Relaxed structures from a DFT study of the reaction N (adatom) + Si (top layer) → N (top layer) + Si (adatom) (an adatom's exchange into the top layer) on clean Si(001)-2×1, strained by −1.5% in its plane

They can include metastable forms and reference structures, such as a clean host or a free molecule. Learned potentials proposed many of the starting structures, and made any amorphous part.

A slab (H32NSi112, net moment 1 μB), relaxed in r2SCAN+rVV10 with the first 64 atoms held:
145
Lattice="15.1441 0 0 0 15.1441 0 0 0 22.5" pbc="T T F"
H 1.893 0.771 6
H 5.679 0.771 6
H 9.465 0.771 6
H 13.251 0.771 6
H 1.893 3.015 6
H 5.679 3.015 6
H 9.465 3.015 6
H 13.251 3.015 6
H 1.893 4.557 6
H 5.679 4.557 6
H 9.465 4.557 6
H 13.251 4.557 6
H 1.893 6.801 6
H 5.679 6.801 6
H 9.465 6.801 6
H 13.251 6.801 6
H 1.893 8.343 6
H 5.679 8.343 6
H 9.465 8.343 6
H 13.251 8.343 6
H 1.893 10.587 6
H 5.679 10.587 6
H 9.465 10.587 6
H 13.251 10.587 6
H 1.893 12.129 6
H 5.679 12.129 6
H 9.465 12.129 6
H 13.251 12.129 6
H 1.893 14.373 6
H 5.679 14.373 6
H 9.465 14.373 6
H 13.251 14.373 6
Si 1.893 1.893 6.98
Si 5.679 1.893 6.98
Si 9.465 1.893 6.98
Si 13.251 1.893 6.98
Si 1.893 5.679 6.98
Si 5.679 5.679 6.98
Si 9.465 5.679 6.98
Si 13.251 5.679 6.98
Si 1.893 9.465 6.98
Si 5.679 9.465 6.98
Si 9.465 9.465 6.98
Si 13.251 9.465 6.98
Si 1.893 13.251 6.98
Si 5.679 13.251 6.98
Si 9.465 13.251 6.98
Si 13.251 13.251 6.98
Si 0 1.893 8.354
Si 3.786 1.893 8.354
Si 7.572 1.893 8.354
Si 11.358 1.893 8.354
Si 0 5.679 8.354
Si 3.786 5.679 8.354
Si 7.572 5.679 8.354
Si 11.358 5.679 8.354
Si 0 9.465 8.354
Si 3.786 9.465 8.354
Si 7.572 9.465 8.354
Si 11.358 9.465 8.354
Si 0 13.251 8.354
Si 3.786 13.251 8.354
Si 7.572 13.251 8.354
Si 11.358 13.251 8.354
Si 3.826 0.002 9.742
Si 7.523 0.004 9.743
Si 11.351 0.006 9.748
Si 3.837 3.78 9.719
Si 7.558 3.787 9.727
Si 11.41 3.782 9.727
Si 15.12 3.787 9.726
Si 3.769 7.578 9.7
Si 7.504 7.574 9.705
Si 11.413 7.583 9.691
Si 15.089 7.578 9.713
Si 3.857 11.351 9.734
Si 7.569 11.351 9.739
Si 11.409 11.352 9.741
Si 15.119 11.355 9.735
Si 15.088 15.139 9.721
Si 9.468 7.621 10.912
Si 1.913 3.784 11.003
Si 9.488 3.801 11.02
Si 1.856 7.573 11.008
Si 1.921 11.355 11.002
Si 1.874 15.139 10.999
Si 9.422 0.037 11.078
Si 5.611 7.582 11.129
Si 9.492 11.344 11.052
Si 5.679 0.002 11.235
Si 5.696 3.751 11.175
Si 13.268 3.793 11.19
Si 13.244 7.596 11.174
Si 5.725 11.332 11.211
Si 13.268 11.343 11.212
Si 13.226 15.122 11.182
Si 9.546 5.758 12.239
Si 1.897 1.888 12.342
Si 1.893 13.249 12.348
Si 9.422 1.962 12.439
Si 1.876 5.676 12.351
Si 9.527 9.418 12.376
Si 1.89 9.466 12.355
Si 9.454 13.251 12.382
Si 5.569 5.686 12.503
Si 13.289 1.875 12.579
Si 13.267 5.711 12.575
Si 5.683 9.407 12.619
Si 13.219 9.451 12.645
Si 5.687 13.224 12.631
Si 13.241 13.239 12.626
Si 5.706 1.909 12.675
Si 7.631 5.895 13.548
Si 11.274 5.807 13.848
Si 7.693 9.061 13.843
Si 0.108 1.769 13.886
Si 11.316 1.879 13.854
Si 3.682 2.005 13.892
Si 3.667 5.563 13.894
Si 0.079 5.799 13.897
Si 0.085 9.342 13.895
Si 3.691 9.564 13.892
Si 3.689 13.127 13.894
Si 11.251 13.089 13.912
Si 7.674 13.204 13.916
Si 0.097 13.354 13.889
Si 7.674 1.952 14.039
Si 11.239 9.344 13.98
N 7.889 7.413 14.507
Si 0.97 3.788 14.624
Si 2.781 7.57 14.631
Si 0.984 11.344 14.631
Si 2.801 15.136 14.631
Si 8.565 11.109 14.702
Si 10.368 15.084 14.668
Si 10.695 3.842 14.918
Si 8.404 4.179 14.967
Si 10.776 11.247 15.323
Si 8.16 15.116 15.305
Si 3.185 3.781 15.392
Si 0.569 7.57 15.402
Si 3.202 11.347 15.389
Si 0.585 15.134 15.389
Si 9.123 6.724 15.533
Si 11.36 7.519 15.537
